Relaxed point defects in Zn2GaO2N (Cmc21)

Each is one defect in a periodic cell, named by the atoms that it adds and removes. Nearby atoms may have rearranged, and its site needn't be the most stable one. Unless it was free, the lattice is the bulk crystal's, which may come from another functional.

O in place of one Zn atom (Ga12N12O25Zn23, charge +2), loosely relaxed in r2SCAN+rVV10:
72
Lattice="-9.5863 0 0 -4.7932 -8.3554 0 0 0 10.391" pbc="T T T"
Zn -7.982 -6.444 0
Ga -9.586 -3.745 0
Zn -8.018 -0.88 0.048
Zn -4.783 -0.893 0.044
Zn -1.544 -0.858 0.037
Ga -6.622 -3.638 0.099
Ga -2.957 -3.631 0.093
N -9.59 -3.784 1.903
N -6.388 -3.775 1.934
N -3.2 -3.769 1.926
O -11.186 -6.438 1.998
O -7.999 -6.438 2.002
O -7.984 -0.927 2.001
O -4.795 -0.91 2.002
O -1.598 -0.918 1.993
O -4.797 -6.414 2.165
Zn -12.792 -7.432 2.599
Zn -9.594 -7.428 2.634
Zn -6.393 -7.426 2.603
Ga -11.171 -4.628 2.598
Ga -8.011 -4.624 2.598
Ga -4.794 -4.602 2.621
Zn -9.589 -1.922 2.594
Zn -6.384 -1.892 2.615
Zn -3.2 -1.883 2.606
N -11.182 -4.571 4.505
N -7.987 -4.57 4.502
N -4.793 -4.555 4.541
O -12.759 -7.462 4.585
O -6.406 -7.458 4.588
O -9.584 -7.447 4.597
O -9.581 -1.922 4.598
O -6.385 -1.916 4.614
O -3.189 -1.914 4.605
Zn -4.786 -6.474 5.071
Zn -11.176 -6.442 5.169
Zn -7.988 -6.439 5.167
Ga -9.584 -3.749 5.18
Ga -6.407 -3.739 5.167
Ga -3.178 -3.737 5.16
Zn -7.991 -0.927 5.234
Zn -4.786 -0.918 5.237
Zn -1.582 -0.927 5.231
O -4.791 -6.481 7.143
N -9.586 -3.781 7.097
N -6.396 -3.785 7.129
N -3.182 -3.784 7.121
O -11.187 -6.438 7.183
O -7.994 -6.433 7.181
O -7.988 -0.927 7.203
O -4.791 -0.914 7.208
O -1.595 -0.926 7.2
Ga -4.788 -4.66 7.456
Zn -12.779 -7.441 7.815
Zn -9.59 -7.424 7.82
Zn -6.404 -7.437 7.8
Ga -11.165 -4.622 7.753
Ga -8.007 -4.618 7.759
Zn -9.586 -1.926 7.777
Zn -6.387 -1.907 7.77
Zn -3.195 -1.906 7.768
O -12.672 -7.484 9.735
O -6.498 -7.46 9.721
N -11.17 -4.591 9.677
N -8.003 -4.587 9.683
O -9.585 -7.431 9.791
N -4.78 -4.931 9.808
O -9.582 -1.925 9.802
O -6.368 -1.939 9.802
O -3.207 -1.933 9.796
O -4.797 -6.056 10.223
Zn -11.191 -6.447 10.385

O in place of one Zn atom (Ga12N12O25Zn23, charge -2), loosely relaxed in r2SCAN+rVV10:
72
Lattice="-9.5863 0 0 -4.7932 -8.3554 0 0 0 10.391" pbc="T T T"
Zn -8.013 -0.873 0.025
Zn -4.782 -0.885 0.017
Zn -1.573 -0.923 0.034
O -4.971 -5.508 0.322
N -9.592 -3.81 1.894
N -3.183 -3.801 1.873
N -6.424 -3.732 1.901
O -11.176 -6.44 2.007
O -7.977 -6.429 1.999
O -7.978 -0.952 2.004
O -1.631 -0.98 2.012
O -4.786 -0.898 2.007
Ga -4.818 -4.755 2.316
Zn -9.586 -1.945 2.549
Zn -12.727 -7.477 2.619
Zn -6.457 -7.505 2.633
Zn -9.571 -7.407 2.606
O -4.807 -6.595 2.624
Ga -11.197 -4.602 2.578
Ga -7.978 -4.589 2.573
Zn -3.242 -1.985 2.59
Zn -6.366 -1.927 2.607
N -4.794 -4.512 4.398
N -11.187 -4.57 4.496
N -7.985 -4.569 4.489
O -12.703 -7.494 4.648
O -9.581 -7.451 4.582
O -9.577 -1.934 4.569
O -6.379 -1.911 4.615
O -3.203 -1.928 4.603
O -6.465 -7.504 4.659
Zn -4.793 -6.429 4.92
Zn -11.168 -6.429 5.187
Zn -7.994 -6.423 5.181
Ga -9.582 -3.767 5.167
Ga -6.355 -3.775 5.152
Ga -3.232 -3.785 5.161
Zn -7.989 -0.957 5.243
Zn -1.591 -0.976 5.232
Zn -4.784 -0.921 5.244
O -4.798 -6.454 7.082
N -9.583 -3.785 7.078
N -6.377 -3.791 7.083
N -3.211 -3.803 7.097
O -11.165 -6.436 7.187
O -8.008 -6.428 7.179
O -1.595 -0.966 7.181
O -7.996 -0.941 7.196
O -4.791 -0.887 7.214
Zn -12.826 -7.419 7.821
Zn -6.367 -7.44 7.779
Ga -4.802 -4.679 7.765
Ga -11.181 -4.603 7.76
Ga -7.98 -4.597 7.76
Zn -9.586 -1.938 7.795
Zn -6.389 -1.931 7.786
Zn -3.204 -1.937 7.783
Zn -9.582 -7.406 7.901
O -6.544 -7.604 9.648
O -12.596 -7.527 9.689
N -11.16 -4.563 9.67
N -7.97 -4.559 9.67
N -4.786 -4.43 9.703
O -9.572 -1.95 9.806
O -6.384 -1.876 9.787
O -3.2 -1.915 9.785
O -9.545 -7.387 9.855
Zn -11.223 -6.423 10.359
Zn -7.814 -6.416 10.355
Ga -9.564 -3.787 10.372
Ga -6.428 -3.699 10.389
Ga -3.135 -3.729 10.367

O in place of one Zn atom (Ga12N12O25Zn23, charge -4), loosely relaxed in r2SCAN+rVV10:
72
Lattice="-9.5863 0 0 -4.7932 -8.3554 0 0 0 10.391" pbc="T T T"
Zn -8.034 -6.504 -0.001
Ga -9.571 -3.756 0
Zn -1.68 -0.918 0.046
O -5.962 -1.739 0.387
N -6.404 -3.889 1.934
N -9.587 -3.815 1.925
N -3.183 -3.779 1.888
O -11.178 -6.418 2.001
O -4.793 -6.44 1.995
O -1.6 -0.881 2.041
O -7.985 -6.479 2.05
O -8.036 -0.892 2.074
Zn -6.285 -1.906 2.331
Zn -9.586 -1.938 2.512
Zn -12.775 -7.419 2.56
Ga -11.184 -4.586 2.588
Ga -7.984 -4.625 2.58
Ga -4.789 -4.588 2.55
Zn -3.162 -1.939 2.577
Zn -9.601 -7.371 2.67
Zn -6.381 -7.415 2.681
O -4.706 -0.876 2.815
O -12.753 -7.373 4.539
N -11.153 -4.571 4.507
N -7.982 -4.594 4.497
N -4.726 -4.582 4.467
O -6.402 -1.975 4.604
O -9.574 -1.948 4.554
O -6.352 -7.446 4.666
O -9.555 -7.308 4.712
O -3.038 -1.962 4.671
Zn -4.738 -0.916 4.935
Zn -7.962 -0.911 5.019
Ga -6.359 -3.792 5.105
Zn -11.175 -6.405 5.238
Zn -4.751 -6.412 5.216
Ga -9.55 -3.76 5.212
Ga -3.152 -3.766 5.208
Zn -7.944 -6.393 5.3
Zn -1.5 -0.945 5.325
O -7.999 -0.725 6.938
N -6.306 -3.848 6.979
O -4.698 -0.861 7.014
N -3.145 -3.775 7.11
N -9.542 -3.732 7.124
O -11.143 -6.398 7.234
O -4.753 -6.417 7.221
O -7.934 -6.372 7.279
O -1.483 -0.889 7.273
Zn -6.308 -1.841 7.444
Ga -11.125 -4.55 7.817
Ga -4.761 -4.558 7.777
Zn -3.164 -1.877 7.786
Zn -9.524 -7.457 7.876
Zn -12.735 -7.407 7.85
Zn -6.366 -7.397 7.878
Ga -7.896 -4.415 7.909
Zn -9.334 -1.873 7.936
O -7.426 -2.372 8.855
N -11.193 -4.58 9.72
N -4.821 -4.509 9.682
O -3.102 -1.948 9.712
O -12.8 -7.449 9.814
O -9.587 -7.423 9.776
O -6.358 -7.427 9.842
N -7.985 -4.668 9.813
O -9.66 -1.895 9.962
Zn -11.133 -6.469 10.334
Ga -3.212 -3.678 10.345
Ga -6.42 -3.51 10.331
Zn -7.712 -1.003 10.339
Zn -4.798 -6.363 10.361

O in place of one Zn atom (Ga12N12O25Zn23, charge +1, atomic moments summing to 0.8 μB), loosely relaxed in r2SCAN+rVV10:
72
Lattice="-9.5863 0 0 -4.7932 -8.3554 0 0 0 10.391" pbc="T T T"
Zn -11.193 -6.437 0.001
Zn -7.972 -6.447 0.002
Ga -9.587 -3.752 0.006
Zn -8.024 -0.879 0.05
Zn -4.778 -0.893 0.044
Zn -1.567 -0.887 0.045
Ga -6.586 -3.658 0.088
Ga -3.018 -3.679 0.083
N -9.583 -3.788 1.908
N -6.38 -3.786 1.928
N -3.202 -3.786 1.932
O -11.184 -6.44 2.005
O -8.004 -6.439 2.008
O -7.978 -0.93 2.003
O -4.792 -0.912 2.006
O -1.603 -0.934 2.006
O -4.801 -6.438 2.209
Zn -12.798 -7.43 2.605
Zn -9.594 -7.429 2.638
Zn -6.392 -7.434 2.599
Ga -11.173 -4.62 2.596
Ga -8.001 -4.623 2.6
Ga -4.791 -4.635 2.615
Zn -9.587 -1.925 2.593
Zn -6.38 -1.91 2.608
Zn -3.203 -1.913 2.605
N -11.181 -4.566 4.504
N -7.983 -4.566 4.506
N -4.791 -4.548 4.537
O -12.755 -7.463 4.603
O -6.415 -7.465 4.599
O -9.584 -7.445 4.604
O -9.579 -1.923 4.6
O -6.384 -1.913 4.61
O -3.191 -1.915 4.61
Zn -4.794 -6.466 5.069
Zn -11.18 -6.433 5.17
Zn -7.984 -6.435 5.171
Ga -9.583 -3.754 5.184
Ga -6.397 -3.74 5.175
Ga -3.182 -3.743 5.171
Zn -7.989 -0.929 5.234
Zn -4.785 -0.919 5.238
Zn -1.584 -0.931 5.232
O -4.803 -6.472 7.135
N -9.586 -3.781 7.1
N -6.4 -3.776 7.121
N -3.188 -3.78 7.118
O -11.187 -6.431 7.185
O -7.996 -6.428 7.185
O -7.993 -0.925 7.205
O -4.794 -0.905 7.211
O -1.596 -0.926 7.199
Ga -4.796 -4.651 7.53
Zn -12.794 -7.43 7.799
Zn -9.591 -7.415 7.831
Zn -6.4 -7.435 7.823
Ga -11.172 -4.612 7.762
Ga -8.003 -4.611 7.766
Zn -9.592 -1.926 7.782
Zn -6.391 -1.904 7.772
Zn -3.196 -1.907 7.774
O -12.647 -7.494 9.716
O -6.542 -7.511 9.724
N -4.714 -4.797 9.676
N -11.168 -4.584 9.681
N -7.997 -4.585 9.688
O -9.595 -7.431 9.799
O -3.223 -1.957 9.799
O -9.58 -1.93 9.806
O -6.369 -1.938 9.804
O -4.737 -5.965 10.085

O in place of one Zn atom (Ga12N12O25Zn23, charge -1, atomic moments summing to 0.8 μB), loosely relaxed in r2SCAN+rVV10:
72
Lattice="-9.5863 0 0 -4.7932 -8.3554 0 0 0 10.391" pbc="T T T"
Ga -6.448 -3.708 0.007
Ga -3.12 -3.706 0.01
Zn -7.992 -0.893 0.028
Zn -4.76 -0.872 0.028
Zn -1.55 -0.922 0.041
N -9.577 -3.812 1.898
N -6.372 -3.811 1.891
N -3.197 -3.814 1.897
O -11.185 -6.449 2.007
O -8.001 -6.449 2.003
O -7.96 -0.964 2.005
O -1.602 -0.977 2.015
O -4.782 -0.918 2.009
O -4.807 -6.528 2.479
Ga -4.783 -4.685 2.55
Zn -12.76 -7.475 2.616
Zn -6.437 -7.486 2.608
Zn -9.594 -7.43 2.625
Ga -11.181 -4.619 2.578
Ga -7.977 -4.621 2.578
Zn -9.57 -1.95 2.576
Zn -6.361 -1.956 2.587
Zn -3.211 -1.963 2.59
N -11.179 -4.569 4.493
N -7.98 -4.572 4.49
N -4.787 -4.527 4.498
O -12.727 -7.482 4.633
O -6.447 -7.49 4.628
O -9.585 -7.447 4.596
O -9.567 -1.935 4.588
O -6.373 -1.913 4.596
O -3.192 -1.919 4.599
Zn -4.797 -6.456 5.004
Zn -11.179 -6.428 5.186
Zn -7.987 -6.429 5.181
Ga -9.577 -3.768 5.176
Ga -6.381 -3.753 5.165
Ga -3.194 -3.757 5.174
Zn -1.578 -0.957 5.231
Zn -7.977 -0.947 5.242
Zn -4.779 -0.921 5.242
O -4.811 -6.444 7.106
N -9.589 -3.783 7.09
N -6.404 -3.761 7.085
N -3.198 -3.768 7.098
O -11.188 -6.425 7.192
O -8.007 -6.421 7.183
O -7.992 -0.919 7.201
O -4.789 -0.879 7.214
O -1.582 -0.936 7.182
Ga -4.807 -4.634 7.654
Zn -12.827 -7.41 7.837
Zn -6.374 -7.426 7.828
Ga -11.187 -4.595 7.769
Ga -7.992 -4.596 7.764
Zn -9.583 -1.928 7.787
Zn -6.387 -1.902 7.779
Zn -3.187 -1.9 7.786
Zn -9.592 -7.393 7.881
N -4.741 -4.505 9.626
O -6.638 -7.611 9.683
O -12.675 -7.515 9.727
N -11.171 -4.561 9.682
N -7.972 -4.571 9.68
O -9.617 -7.394 9.836
O -9.561 -1.949 9.803
O -6.349 -1.923 9.797
O -3.204 -1.924 9.797
O -4.857 -5.669 10.33
Zn -11.262 -6.422 10.367
Zn -7.935 -6.436 10.364
Ga -9.572 -3.779 10.376

O in place of one Zn atom (Ga12N12O25Zn23, charge -3, atomic moments summing to 0.9 μB), loosely relaxed in r2SCAN+rVV10:
72
Lattice="-9.5863 0 0 -4.7932 -8.3554 0 0 0 10.391" pbc="T T T"
Zn -7.769 -0.924 0.046
Zn -1.65 -0.916 0.032
O -5.923 -1.674 0.451
N -6.405 -3.867 1.921
N -9.582 -3.804 1.903
N -3.182 -3.782 1.889
O -7.986 -6.471 2.023
O -11.182 -6.42 2.004
O -4.791 -6.434 2.002
O -1.599 -0.885 2.023
O -8.046 -0.876 2.081
Zn -6.348 -1.928 2.435
Zn -9.6 -1.938 2.532
Zn -12.775 -7.397 2.607
Zn -9.598 -7.398 2.618
Ga -11.179 -4.586 2.583
Ga -7.988 -4.627 2.57
Ga -4.787 -4.585 2.558
Zn -3.163 -1.938 2.566
Zn -6.383 -7.417 2.657
O -4.742 -0.909 2.744
N -11.157 -4.57 4.505
N -7.99 -4.599 4.487
N -4.746 -4.58 4.476
O -12.757 -7.389 4.581
O -6.352 -7.449 4.642
O -6.428 -1.973 4.604
O -3.06 -1.96 4.65
O -9.586 -1.944 4.563
O -9.567 -7.33 4.659
Zn -4.748 -0.921 4.927
Ga -6.377 -3.798 5.114
Zn -7.989 -0.913 5.074
Zn -11.164 -6.407 5.232
Zn -7.958 -6.421 5.244
Zn -4.762 -6.413 5.216
Ga -9.554 -3.761 5.205
Ga -3.162 -3.765 5.201
Zn -1.532 -0.939 5.308
N -6.35 -3.838 7.003
O -4.705 -0.87 6.992
O -8.008 -0.791 7.012
N -3.158 -3.776 7.104
N -9.535 -3.743 7.126
O -11.149 -6.413 7.23
O -7.949 -6.424 7.238
O -4.76 -6.418 7.224
O -1.503 -0.9 7.258
Zn -6.309 -1.86 7.427
Ga -11.141 -4.563 7.806
Ga -7.924 -4.554 7.839
Ga -4.773 -4.557 7.778
Zn -3.183 -1.883 7.792
Zn -9.55 -7.492 7.887
Zn -12.741 -7.417 7.853
Zn -6.363 -7.414 7.871
Zn -9.406 -1.885 7.906
O -7.12 -2.205 9.09
N -11.173 -4.568 9.709
N -4.797 -4.503 9.685
O -3.088 -1.942 9.719
O -12.788 -7.418 9.819
O -9.57 -7.398 9.78
O -6.345 -7.42 9.832
N -7.963 -4.622 9.751
O -9.604 -1.882 9.903
Zn -11.119 -6.449 10.344
Ga -3.185 -3.68 10.347
Ga -6.375 -3.547 10.344
Zn -8.011 -6.473 10.367
Zn -4.788 -6.355 10.367
Ga -9.555 -3.748 10.366

O in place of one Ga atom (Ga11N12O25Zn24, charge +1, atomic moments summing to 1.6 μB), loosely relaxed in r2SCAN+rVV10:
72
Lattice="-9.5863 0 0 -4.7932 -8.3554 0 0 0 10.391" pbc="T T T"
Zn -8.018 -0.915 0.012
Zn -4.812 -0.923 0.04
Zn -1.61 -0.921 0.011
Zn -8.022 -6.513 0.058
Ga -6.363 -3.688 0.07
O -9.28 -3.974 0.216
N -9.377 -3.921 1.656
N -3.158 -3.772 1.873
O -11.129 -6.459 1.99
O -7.936 -6.493 2.043
O -4.761 -6.443 2.001
N -6.311 -3.766 1.951
O -7.937 -0.93 1.997
O -4.767 -0.906 2.01
O -1.562 -0.941 1.997
Zn -9.538 -1.952 2.445
Ga -11.161 -4.623 2.474
Zn -12.758 -7.442 2.616
Ga -7.828 -4.681 2.609
Ga -4.73 -4.615 2.604
Zn -6.349 -1.915 2.638
Zn -3.174 -1.922 2.583
Zn -6.32 -7.473 2.668
Zn -9.553 -7.447 2.691
N -11.146 -4.547 4.398
N -7.981 -4.583 4.494
N -4.793 -4.578 4.514
O -9.564 -1.949 4.476
O -12.769 -7.445 4.578
O -9.56 -7.445 4.648
O -6.382 -7.441 4.632
O -6.372 -1.932 4.638
O -3.184 -1.916 4.584
Zn -11.176 -6.412 5.125
Ga -3.182 -3.755 5.141
Zn -7.97 -6.428 5.244
Zn -4.769 -6.436 5.195
Ga -6.393 -3.766 5.222
Ga -9.573 -3.749 5.158
Zn -1.558 -0.952 5.19
Zn -7.994 -0.935 5.193
Zn -4.773 -0.94 5.254
O -11.215 -6.421 7.137
N -3.247 -3.766 7.057
N -9.649 -3.732 7.084
O -8.012 -0.895 7.149
O -1.643 -0.875 7.147
O -4.819 -6.424 7.209
N -6.473 -3.785 7.164
O -4.824 -0.895 7.22
O -8.032 -6.365 7.294
Ga -11.234 -4.581 7.699
Zn -3.212 -1.909 7.748
Zn -12.804 -7.428 7.811
Zn -9.637 -7.407 7.807
Zn -6.416 -7.418 7.829
Ga -4.836 -4.585 7.77
Ga -8.109 -4.527 7.84
Zn -9.633 -1.883 7.81
Zn -6.434 -1.896 7.769
N -11.457 -4.728 9.581
N -4.867 -4.566 9.691
O -9.609 -1.648 9.698
O -12.776 -7.41 9.788
O -9.595 -7.443 9.791
O -6.438 -7.385 9.805
O -6.41 -1.914 9.803
O -3.226 -1.899 9.774
N -8.132 -4.526 9.967
Zn -11.178 -6.464 10.374
Zn -4.799 -6.435 10.366
Ga -3.274 -3.707 10.365

O in place of one Ga atom (Ga11N12O25Zn24, charge -1), loosely relaxed in r2SCAN+rVV10:
72
Lattice="-9.5863 0 0 -4.7932 -8.3554 0 0 0 10.391" pbc="T T T"
Zn -11.182 -6.475 0.033
Zn -4.757 -0.912 0.042
Zn -1.541 -0.922 0.028
Ga -3.156 -3.677 0.057
O -9.817 -4.12 0.24
N -9.785 -3.907 1.729
N -6.429 -3.787 1.87
O -8.058 -6.467 1.996
O -4.831 -6.435 1.999
N -3.26 -3.763 1.957
O -8.033 -0.947 1.997
O -4.817 -0.907 2.02
O -1.658 -0.91 2.018
O -11.264 -6.504 2.051
Ga -8.057 -4.609 2.444
Zn -9.654 -1.997 2.39
Zn -6.42 -1.936 2.547
Zn -12.874 -7.48 2.649
Zn -6.434 -7.418 2.595
Ga -11.315 -4.678 2.608
Ga -4.849 -4.6 2.588
Zn -3.231 -1.918 2.637
Zn -9.641 -7.436 2.671
N -8.015 -4.54 4.387
N -11.188 -4.589 4.505
N -4.782 -4.576 4.504
O -9.597 -1.951 4.473
O -12.795 -7.444 4.625
O -9.616 -7.443 4.639
O -6.396 -7.44 4.569
O -6.382 -1.903 4.556
O -3.197 -1.927 4.645
Zn -7.993 -6.399 5.115
Ga -6.396 -3.748 5.125
Zn -4.815 -6.429 5.201
Ga -9.587 -3.757 5.17
Ga -3.182 -3.77 5.232
Zn -8.016 -0.962 5.178
Zn -1.564 -0.931 5.197
Zn -11.204 -6.428 5.257
Zn -4.799 -0.934 5.256
N -6.323 -3.741 7.022
O -7.98 -6.43 7.1
N -9.52 -3.757 7.084
O -7.937 -0.875 7.133
O -1.57 -0.872 7.149
O -4.787 -6.418 7.211
N -3.108 -3.778 7.164
O -4.761 -0.882 7.22
O -11.165 -6.369 7.292
Zn -12.783 -7.425 7.848
Zn -9.547 -7.386 7.829
Ga -7.903 -4.579 7.768
Ga -4.759 -4.567 7.79
Zn -9.543 -1.911 7.817
Zn -6.378 -1.912 7.768
Zn -3.144 -1.889 7.781
Zn -6.412 -7.4 7.862
Ga -11.06 -4.523 7.91
N -7.663 -4.72 9.559
N -4.653 -4.55 9.699
O -9.559 -1.631 9.68
O -12.755 -7.418 9.813
O -9.589 -7.44 9.804
O -6.397 -7.437 9.819
O -6.323 -1.904 9.783
O -3.168 -1.882 9.805
N -11.091 -4.556 9.956
Zn -4.809 -6.419 10.34
Ga -6.328 -3.769 10.331
Zn -8.015 -6.382 10.352
Zn -7.962 -0.961 10.387

O in place of one Ga atom (Ga11N12O25Zn24, charge -3), loosely relaxed in r2SCAN+rVV10:
72
Lattice="-9.5863 0 0 -4.7932 -8.3554 0 0 0 10.391" pbc="T T T"
Zn -7.997 -6.365 0.012
Zn -10.929 -6.082 0.035
Zn -4.81 -0.874 0.064
Zn -7.834 -0.744 0.055
N -6.392 -3.822 1.895
N -3.22 -3.81 1.907
O -4.795 -6.473 2.009
O -11.154 -6.436 2.039
N -9.585 -3.84 2.021
O -1.576 -0.966 1.959
O -7.947 -0.892 2.014
O -4.793 -0.912 2.045
O -7.983 -6.496 2.052
Zn -9.548 -2.003 2.453
Zn -6.384 -7.496 2.581
Zn -12.758 -7.4 2.612
Ga -11.161 -4.574 2.584
Ga -8.019 -4.623 2.556
Ga -4.81 -4.636 2.571
Zn -6.388 -1.978 2.555
Zn -3.173 -1.944 2.552
Zn -9.589 -7.425 2.681
N -7.962 -4.651 4.501
N -11.222 -4.63 4.522
N -4.8 -4.644 4.492
O -12.788 -7.484 4.587
O -6.377 -7.521 4.578
O -9.573 -1.956 4.557
O -6.364 -1.979 4.568
O -3.196 -1.956 4.578
O -9.6 -7.491 4.656
Ga -9.577 -3.808 5.115
Zn -11.211 -6.472 5.232
Zn -7.958 -6.489 5.202
Zn -4.8 -6.496 5.225
Ga -6.393 -3.821 5.178
Ga -3.219 -3.801 5.168
Zn -7.984 -0.986 5.196
Zn -4.79 -0.987 5.252
Zn -1.56 -1.001 5.251
N -9.586 -3.86 7.024
N -6.386 -3.826 7.075
N -3.247 -3.814 7.07
O -7.911 -0.953 7.109
O -11.241 -6.496 7.234
O -7.975 -6.534 7.192
O -4.814 -6.519 7.241
O -1.628 -0.985 7.185
O -4.8 -0.933 7.212
Ga -11.206 -4.626 7.7
Ga -7.998 -4.653 7.802
Ga -4.819 -4.656 7.792
Zn -6.406 -1.981 7.787
Zn -3.207 -1.971 7.806
Zn -9.611 -7.438 7.851
Zn -12.862 -7.596 8.009
Zn -6.398 -7.551 7.97
Zn -9.59 -2.118 7.978
O -9.367 -0.822 9.371
N -7.943 -4.632 9.638
N -11.25 -4.319 9.594
N -4.827 -4.613 9.7
O -10.463 -3.114 9.694
O -9.598 -7.415 9.818
O -6.365 -1.914 9.807
O -3.302 -1.899 9.808
O -6.476 -7.482 9.923
O -12.547 -7.134 9.914
Zn -4.807 -6.514 10.344
Zn -1.442 -1.178 10.339
Ga -6.473 -3.799 10.352
Ga -3.295 -3.734 10.379

O in place of one Ga atom (Ga11N12O25Zn24, charge +2, atomic moments summing to 0.7 μB), loosely relaxed in r2SCAN+rVV10:
72
Lattice="-9.5863 0 0 -4.7932 -8.3554 0 0 0 10.391" pbc="T T T"
Zn -8.014 -0.92 0.006
Zn -4.813 -0.922 0.034
Zn -1.612 -0.928 0.006
Zn -8.011 -6.548 0.064
Ga -6.329 -3.68 0.077
O -9.259 -3.956 0.221
N -9.362 -3.926 1.625
N -3.17 -3.762 1.871
O -11.125 -6.453 1.985
O -7.937 -6.491 2.036
O -4.758 -6.445 2
N -6.316 -3.759 1.951
O -7.945 -0.941 1.99
O -4.777 -0.903 2.001
O -1.57 -0.934 1.986
Ga -11.204 -4.635 2.499
Zn -9.554 -1.926 2.462
Zn -12.757 -7.448 2.617
Ga -7.819 -4.691 2.619
Ga -4.732 -4.621 2.609
Zn -6.35 -1.908 2.647
Zn -3.184 -1.912 2.585
Zn -9.553 -7.45 2.693
Zn -6.318 -7.469 2.676
N -11.151 -4.55 4.405
N -7.988 -4.579 4.496
N -4.792 -4.574 4.515
O -9.571 -1.947 4.472
O -12.771 -7.445 4.574
O -9.561 -7.44 4.645
O -6.384 -7.438 4.635
O -6.379 -1.929 4.64
O -3.187 -1.909 4.583
Zn -11.177 -6.418 5.129
Ga -3.185 -3.741 5.145
Zn -7.972 -6.428 5.243
Zn -4.77 -6.435 5.194
Ga -6.395 -3.762 5.22
Ga -9.578 -3.743 5.16
Zn -7.998 -0.933 5.2
Zn -1.565 -0.947 5.198
Zn -4.778 -0.934 5.253
O -11.213 -6.42 7.14
N -3.247 -3.765 7.058
N -9.645 -3.731 7.087
O -4.816 -6.423 7.208
N -6.468 -3.782 7.164
O -8.02 -0.899 7.158
O -4.824 -0.893 7.22
O -1.635 -0.881 7.159
O -8.028 -6.365 7.3
Ga -11.236 -4.584 7.695
Zn -3.215 -1.907 7.74
Zn -12.801 -7.425 7.805
Zn -9.634 -7.407 7.801
Zn -6.41 -7.416 7.818
Ga -4.834 -4.588 7.768
Ga -8.098 -4.53 7.821
Zn -9.631 -1.886 7.807
Zn -6.429 -1.893 7.757
N -11.436 -4.724 9.583
N -4.858 -4.571 9.69
O -9.608 -1.68 9.708
O -12.774 -7.42 9.788
O -9.591 -7.436 9.791
O -6.423 -7.393 9.802
O -6.413 -1.922 9.796
O -3.226 -1.898 9.77
N -8.16 -4.53 9.989
Zn -11.18 -6.467 10.37
Zn -4.788 -6.435 10.367
Ga -3.26 -3.705 10.36

O in place of one Ga atom (Ga11N12O25Zn24, charge -2, atomic moments summing to 0.8 μB), loosely relaxed in r2SCAN+rVV10:
72
Lattice="-9.5863 0 0 -4.7932 -8.3554 0 0 0 10.391" pbc="T T T"
Zn -11.027 -6.275 0.014
Ga -3.326 -3.762 0.014
Zn -1.493 -1.15 0.006
Zn -4.778 -0.92 0.044
Zn -7.871 -0.837 0.04
N -6.39 -3.811 1.881
N -3.224 -3.801 1.919
O -7.999 -6.472 2.028
O -4.801 -6.462 1.998
O -11.165 -6.423 2.019
N -9.606 -3.792 2.002
O -7.953 -0.885 2.014
O -4.785 -0.91 2.023
O -1.596 -0.948 1.999
Ga -8.017 -4.604 2.518
Zn -9.559 -1.953 2.503
Zn -6.386 -1.964 2.54
Zn -6.399 -7.463 2.583
Zn -12.772 -7.396 2.611
Ga -11.179 -4.57 2.583
Ga -4.815 -4.629 2.575
Zn -3.185 -1.942 2.582
Zn -9.593 -7.425 2.658
N -11.2 -4.599 4.519
N -7.978 -4.608 4.469
N -4.792 -4.622 4.495
O -12.778 -7.451 4.585
O -9.599 -7.475 4.632
O -6.383 -7.489 4.571
O -6.364 -1.951 4.555
O -3.193 -1.952 4.602
O -9.565 -1.929 4.574
Ga -9.571 -3.776 5.142
Zn -7.969 -6.454 5.168
Zn -4.803 -6.476 5.209
Zn -11.192 -6.445 5.216
Ga -6.393 -3.793 5.155
Ga -3.206 -3.796 5.191
Zn -4.788 -0.967 5.238
Zn -1.571 -0.966 5.231
Zn -7.965 -0.95 5.179
N -9.566 -3.8 7.063
N -6.38 -3.803 7.054
N -3.21 -3.823 7.105
O -7.908 -0.907 7.112
O -11.203 -6.452 7.232
O -7.978 -6.499 7.16
O -4.815 -6.504 7.224
O -1.616 -0.958 7.172
O -4.787 -0.929 7.202
Ga -11.156 -4.595 7.747
Zn -9.583 -7.434 7.825
Ga -7.974 -4.635 7.808
Ga -4.819 -4.644 7.779
Zn -9.523 -1.998 7.828
Zn -6.392 -1.964 7.777
Zn -3.194 -1.959 7.78
Zn -12.813 -7.508 7.93
Zn -6.415 -7.516 7.943
O -9.441 -1.093 9.46
N -7.936 -4.651 9.638
N -4.831 -4.627 9.685
N -11.264 -4.432 9.7
O -9.592 -7.458 9.793
O -6.347 -1.928 9.792
O -3.24 -1.942 9.792
O -6.471 -7.506 9.894
O -12.633 -7.252 9.867
O -10.431 -3.419 10.138
Zn -4.836 -6.516 10.337
Ga -6.468 -3.808 10.34
Zn -8.004 -6.39 10.375
